Relaxed surfaces of SeBi2 (P-3m1)

Miller indices refer to the conventional cell with roughly a = 4.3 Å, c = 17.5 Å. A slab's termination, or an adsorbate's site, needn't be the most stable one. Unless it was free, the lattice is the bulk crystal's, which may come from another functional.

A (0001) slab (6 Bi and 3 Se atoms), relaxed in r2SCAN+rVV10 with the first 4 atoms held:
9
Lattice="4.3282 0 0 -2.1641 3.7483 0 0 0 29.5833" pbc="T T F"
Bi 0 2.499 12.325
Se 2.164 1.249 13.801
Bi 0 0 16.282
Bi 0 2.499 17.979
Se 0 2.499 7.223
Bi 2.164 1.249 8.654
Se 0 0 10.535
Bi 2.164 1.249 20.665
Bi 0 0 22.356

A (0001) slab (6 Bi and 3 Se atoms), relaxed in r2SCAN+rVV10:
9
Lattice="4.3282 0 0 -2.1641 3.7483 0 0 0 29.3865" pbc="T T F"
Bi 2.164 1.249 7.198
Bi 0 0 8.897
Se 0 2.499 11.397
Bi 2.164 1.249 12.869
Se 0 0 14.693
Bi 0 2.499 16.517
Se 2.164 1.249 17.989
Bi 0 0 20.49
Bi 0 2.499 22.188
